Relaxed structures: Pnma NiSi(001) on C2/c CaAl4O7(110)

5 cells of NiSi(001) on 2 of CaAl4O7(110), with [120] along [1-12]; the film is strained by +0.1% and −3.1% in the plane and +2.1% along its normal. The learned potential PET-MAD placed the film on the substrate, for up to three pairs of terminations. DFT then relaxed up to 6 Å on each side of the interface, with the rest of the substrate held and the rest of the film rigid, and the same atoms of each slab alone.

The interface (48 Al, 12 Ca, 50 Ni, 84 O and 50 Si atoms), relaxed in r2SCAN+rVV10:
244
Lattice="3.6019 7.5744 0 -7.2801 7.5744 0 0 0 50.4" pbc="T T F"
O -2.739 5.923 7.636
O 2.702 5.923 7.636
Al -1.3 5.222 8.117
Al -3.139 12.797 8.117
O -5.181 9.486 8.262
O 0.26 9.486 8.262
O -5.519 6.343 8.395
O -0.078 6.343 8.395
Ca -6.896 8.288 8.587
Ca -1.455 8.288 8.587
Al -3.895 6.052 8.947
Al 1.546 6.052 8.947
O -1.252 3.769 9.027
O -3.091 11.344 9.027
Al -4.713 10.549 9.475
Al 0.728 10.549 9.475
O -3.981 4.41 9.733
O 1.46 4.41 9.733
O -3.177 7.305 9.911
O 2.264 7.305 9.911
Al -0.067 3.699 10.392
Al -1.906 11.273 10.392
O 0.314 2.017 10.619
O -1.525 9.591 10.619
O -4.228 9.95 11.076
O 1.213 9.95 11.076
Al -3.673 8.286 11.247
Al 1.768 8.286 11.247
O -0.59 4.668 11.707
O -2.43 12.242 11.707
O -5.245 7.552 11.79
O 0.196 7.552 11.79
Al -6.395 8.873 12.113
Al -0.954 8.873 12.113
Al -5.348 5.973 12.62
Al 0.094 5.973 12.62
O -2.531 8.138 12.621
O 2.91 8.138 12.621
Ca -2.318 3.783 13.034
Ca -4.157 11.357 13.034
O -3.737 5.653 13.213
O 1.704 5.653 13.213
O -5.885 9.847 13.436
O -0.444 9.847 13.436
Al -2.631 6.856 13.865
Al 2.81 6.856 13.865
O -1.017 6.198 13.969
O -2.856 13.772 13.969
O -0.899 3.363 14.865
O -2.738 10.937 14.865
Al 0.715 2.705 14.969
Al -1.124 10.28 14.969
O -3.311 7.289 15.398
O 2.13 7.289 15.398
O -3.619 3.908 15.621
O 1.822 3.908 15.621
Ca -5.038 5.778 15.8
Ca 0.402 5.778 15.8
O 0.608 1.424 16.215
Al -2.005 3.602 16.212
O -1.231 8.998 16.215
Al -3.845 11.176 16.212
Al -2.8 8.265 16.723
Al 2.642 8.265 16.723
O -3.952 9.589 17.035
O 1.489 9.589 17.035
O -1.325 4.92 17.107
O -3.165 12.494 17.107
Al -5.52 8.876 17.57
Al -0.079 8.876 17.57
O -5.039 7.202 17.775
O 0.402 7.202 17.775
O -2.318 7.543 18.247
O 3.123 7.543 18.247
Al -1.837 5.869 18.452
Al -3.676 13.443 18.452
O -6.031 9.825 18.915
O -0.59 9.825 18.915
O -3.405 5.156 18.987
O 2.036 5.156 18.987
Al -4.557 6.48 19.299
Al 0.884 6.48 19.299
O -0.684 5.747 19.806
Al -5.351 11.143 19.809
Al 0.09 11.143 19.809
O -2.524 13.321 19.806
Ca -0.479 1.393 20.222
Ca -2.318 8.967 20.222
O -1.898 3.262 20.401
O -3.737 10.837 20.401
O -4.046 7.456 20.623
O 1.395 7.456 20.623
Al -0.792 4.465 21.053
Al -2.631 12.04 21.053
O 0.822 3.808 21.157
O -1.017 11.382 21.157
O -6.34 8.547 22.052
O -0.899 8.547 22.052
Al -4.726 7.889 22.156
Al 0.715 7.889 22.156
O -1.471 4.899 22.586
O -3.311 12.473 22.586
O -3.619 9.092 22.808
O 1.822 9.092 22.808
Ca -3.199 3.388 22.987
Ca -5.038 10.962 22.987
Al -0.163 1.221 23.398
O -4.81 6.572 23.38
O 0.627 6.615 23.405
Al -2.002 8.789 23.4
Al -0.939 5.872 23.9
Al -2.779 13.426 23.916
O -2.089 7.197 24.22
O 3.376 7.208 24.224
O 0.452 2.564 24.303
O -1.309 10.106 24.282
Al -3.655 6.468 24.732
Al 1.8 6.522 24.741
O 2.261 4.847 24.934
O -3.162 4.818 25.022
O -0.456 5.176 25.435
O -2.353 12.668 25.439
Al -0.041 3.488 25.675
Al -1.844 10.997 25.658
O -4.226 7.377 26.061
O 1.33 7.488 26.094
O -3.439 10.262 26.135
O -1.591 2.859 26.362
Al -4.531 11.634 26.405
Al -2.772 4.179 26.614
O 1.186 3.368 26.951
Al -3.537 8.666 26.994
O -0.681 10.903 27.008
Al 1.924 8.796 27.072
Ca -0.492 6.69 27.218
Ca -5.988 6.677 27.386
O -1.869 8.443 27.39
O -0.067 0.977 27.62
O -3.923 12.453 27.828
O -2.231 5.26 27.906
O -4.759 8.712 28.241
O 0.632 8.813 28.339
Al -6.188 9.739 28.272
Al -1.034 9.692 28.319
Si -3.803 11.61 29.276
Si -2.021 5.618 29.554
Si -1.422 12.638 29.806
Si 0.795 7.981 29.889
Ni 0.158 5.796 30.262
Ni -4.957 8.696 30.32
Ni -2.047 10.473 30.268
Ni 1.594 3.624 30.521
Ni 2.905 7.285 30.54
Si 0.215 1.867 30.633
Ni -3.145 3.951 30.612
Ni -1.367 7.664 30.62
Ni -3.654 6.464 30.975
Ni -3.3 12.553 31.186
Si -0.902 4.032 31.314
Ni 1.771 9.469 31.292
Si -5.914 7.034 31.504
Si -0.434 9.608 31.507
Si -3.103 8.687 31.558
Si 1.899 5.616 31.658
Si -0.322 6.509 32.395
Si -5.281 9.614 32.392
Si -2.425 11.004 32.528
Si -3.128 4.996 32.598
Si 2.638 7.948 32.709
Ni -0.145 2.582 33.088
Ni -5.266 5.624 33.173
Ni -2.363 7.146 33.17
Ni -4.575 11.684 33.203
Ni 0.486 8.605 33.287
Ni -1.232 4.875 33.779
Ni -6.274 7.931 33.809
Ni -3.513 9.376 33.821
Ni -0.571 10.91 33.832
Ni 1.508 6.308 33.857
Si -2.018 2.682 34.443
Si 0.84 4.145 34.484
Si -4.213 7.202 34.48
Si -1.371 8.737 34.497
Si -3.543 13.323 34.453
Si 0.198 1.786 35.374
Si -1.994 6.331 35.374
Si 0.903 7.846 35.374
Si -4.186 10.876 35.374
Si -1.289 12.391 35.374
Ni -2.761 4.153 36.015
Ni 0.136 5.668 36.015
Ni 3.033 7.183 36.015
Ni -4.953 8.698 36.015
Ni -2.056 10.213 36.015
Ni -1.665 1.882 36.686
Ni 1.231 3.396 36.686
Ni -3.857 6.426 36.686
Ni -0.96 7.941 36.686
Ni -3.152 12.486 36.686
Si -0.898 4.059 37.326
Si 1.999 5.574 37.326
Si -5.986 7.089 37.326
Si -3.09 8.604 37.326
Si -0.193 10.119 37.326
Si -3.138 4.939 38.207
Si -0.241 6.454 38.207
Si 2.656 7.969 38.207
Si -5.33 9.484 38.207
Si -2.433 10.999 38.207
Ni -0.176 2.571 38.857
Ni -5.265 5.601 38.857
Ni -2.368 7.115 38.857
Ni 0.529 8.63 38.857
Ni -4.56 11.66 38.857
Ni -1.279 4.857 39.499
Ni 1.618 6.372 39.499
Ni -6.367 7.887 39.499
Ni -3.471 9.402 39.499
Ni -0.574 10.917 39.499
Si -2.047 2.682 40.127
Si 0.85 4.197 40.127
Si -4.239 7.227 40.127
Si -1.342 8.742 40.127
Si -3.534 13.286 40.127
Si 0.194 1.786 41.089
Si -1.998 6.331 41.089
Si 0.899 7.846 41.089
Si -4.189 10.875 41.089
Si -1.293 12.39 41.089
Ni -2.776 4.179 41.623
Ni 0.121 5.694 41.623
Ni 3.018 7.209 41.623
Ni -4.968 8.724 41.623
Ni -2.071 10.239 41.623
Ni -1.698 1.944 42.286
Ni 1.199 3.459 42.286
Ni -3.889 6.488 42.286
Ni -0.992 8.003 42.286
Ni -3.184 12.548 42.286
Si -0.905 4.048 42.807
Si 1.992 5.563 42.807
Si -5.993 7.078 42.807
Si -3.096 8.593 42.807
Si -0.2 10.108 42.807

The strained slab of Pnma NiSi(001) alone (50 Ni and 50 Si atoms), relaxed in r2SCAN+rVV10:
100
Lattice="3.6019 7.5744 0 -7.2801 7.5744 0 0 0 26.88" pbc="T T F"
Si -4.081 10.459 6.836
Si -1.896 5.814 6.885
Si 0.095 2.011 7.057
Si -1.424 12.564 7.115
Si 0.808 7.901 7.187
Ni 0.219 5.738 7.521
Ni -1.962 10.366 7.518
Ni -3.052 4.015 7.614
Ni 3.036 7.379 7.587
Ni -5.214 8.636 7.554
Ni 1.448 3.551 8.104
Ni -3.672 6.499 8.128
Ni -1.264 7.722 8.054
Ni -3.426 12.313 8.073
Ni -1.708 1.907 8.329
Si -0.884 4.003 8.567
Si -5.976 6.837 8.642
Si -3.18 8.682 8.672
Si 2.021 5.713 8.824
Si -0.279 9.835 8.753
Si -0.297 6.411 9.642
Si -5.369 9.515 9.639
Si -3.139 4.935 9.682
Si -2.484 11 9.668
Si 2.675 7.991 9.77
Ni -0.163 2.606 10.319
Ni -5.269 5.569 10.337
Ni -2.392 7.11 10.339
Ni 0.477 8.557 10.375
Ni -4.595 11.663 10.355
Ni -1.291 4.818 10.97
Ni 1.58 6.336 11.007
Ni -6.319 7.876 10.993
Ni -3.524 9.357 10.957
Ni -0.602 10.875 10.974
Si -2.06 2.647 11.602
Si 0.835 4.162 11.649
Si -4.232 7.171 11.641
Si -1.382 8.704 11.638
Si -3.545 13.273 11.618
Si 0.181 1.761 12.529
Si -2.011 6.306 12.529
Si 0.886 7.821 12.529
Si -4.202 10.85 12.529
Si -1.306 12.365 12.529
Ni -2.778 4.128 13.169
Ni 0.119 5.643 13.169
Ni 3.016 7.157 13.169
Ni -4.969 8.672 13.169
Ni -2.073 10.187 13.169
Ni -1.682 1.856 13.84
Ni 1.214 3.371 13.84
Ni -3.874 6.401 13.84
Ni -0.977 7.916 13.84
Ni -3.169 12.46 13.84
Si -0.915 4.034 14.48
Si 1.982 5.549 14.48
Si -6.003 7.064 14.48
Si -3.106 8.579 14.48
Si -0.21 10.094 14.48
Si -3.155 4.914 15.361
Si -0.258 6.429 15.361
Si 2.639 7.944 15.361
Si -5.346 9.458 15.361
Si -2.45 10.973 15.361
Ni -0.193 2.545 16.011
Ni -5.282 5.575 16.011
Ni -2.385 7.09 16.011
Ni 0.512 8.605 16.011
Ni -4.577 11.634 16.011
Ni -1.296 4.832 16.653
Ni 1.601 6.347 16.653
Ni -6.384 7.862 16.653
Ni -3.488 9.376 16.653
Ni -0.591 10.891 16.653
Si -2.064 2.657 17.281
Si 0.833 4.172 17.281
Si -4.255 7.201 17.281
Si -1.359 8.716 17.281
Si -3.55 13.261 17.281
Si 0.177 1.76 18.244
Si -2.015 6.305 18.244
Si 0.882 7.82 18.244
Si -4.206 10.85 18.244
Si -1.31 12.365 18.244
Ni -2.793 4.154 18.777
Ni 0.104 5.668 18.777
Ni 3.001 7.183 18.777
Ni -4.984 8.698 18.777
Ni -2.088 10.213 18.777
Ni -1.714 1.918 19.44
Ni 1.183 3.433 19.44
Ni -3.906 6.463 19.44
Ni -1.009 7.978 19.44
Ni -3.201 12.522 19.44
Si -0.921 4.023 19.962
Si 1.975 5.538 19.962
Si -6.01 7.053 19.962
Si -3.113 8.568 19.962
Si -0.216 10.082 19.962
